Relaxed point defects in TiRhAs (Pnma)

Each is one defect in a periodic cell, named by the atoms that it adds and removes. Nearby atoms may have rearranged, and its site needn't be the most stable one. Unless it was free, the lattice is the bulk crystal's, which may come from another functional.

One interstitial H atom (As8HRh8Ti8), relaxed in r2SCAN with the lattice free:
25
Lattice="6.3768 0 7.4197 0.0007 3.8117 -7.4204 -0.0015 0 14.8409" pbc="T T T"
Rh 2.235 2.908 0.46
As 4.728 2.937 0.949
Ti 0.176 0.997 1.351
Ti 3.353 0.997 2.378
As 1.564 2.896 2.799
Rh 5.445 2.899 3.244
Rh 0.873 0.997 4.21
As 4.751 0.997 4.609
Ti 2.959 2.912 5.035
Ti 6.144 2.9 6.098
As 1.645 0.997 6.479
Rh 4.082 0.997 6.924
Rh 2.234 2.897 7.88
As 4.727 2.868 8.369
Ti 0.158 0.997 8.759
Ti 3.329 0.997 9.778
As 1.563 2.909 10.219
Rh 5.444 2.906 10.664
Rh 0.887 0.997 11.612
As 4.72 0.997 11.987
Ti 2.958 2.893 12.456
Ti 6.144 2.905 13.519
As 1.547 0.997 13.932
H 5.826 0.997 14.35
Rh 4.094 0.997 14.351
